Relaxed point defects in LuNb3O6 (P63/mcm)

Each is one defect in a periodic cell, named by the atoms that it adds and removes. Nearby atoms may have rearranged, and its site needn't be the most stable one. Unless it was free, the lattice is the bulk crystal's, which may come from another functional.

One interstitial He atom (HeLu2Nb6O12), relaxed in r2SCAN with the lattice free:
21
Lattice="2.5303 4.3826 0 2.5303 -4.3826 0 0 0 -11.3885" pbc="T T T"
O 3.374 -0.069 -9.877
O 0.783 1.356 -9.877
O 3.312 2.888 -9.877
Nb 4.164 -1.549 -8.572
Nb 1.669 -0.07 -8.572
Nb 4.166 1.412 -8.572
O 3.389 -0.054 -7.267
O 0.788 1.335 -7.267
O 3.292 2.893 -7.267
He 2.49 -1.53 -5.706
Lu 5.02 -0.069 -5.706
O 1.59 -0.054 -4.144
O 4.191 1.335 -4.144
O 1.688 2.893 -4.144
Nb 3.344 -2.971 -2.839
Nb 3.31 -0.07 -2.839
Nb 3.345 2.833 -2.839
O 1.605 -0.069 -1.534
O 4.196 1.356 -1.534
O 1.667 2.888 -1.534
Lu 5.02 -0.069 -0.011
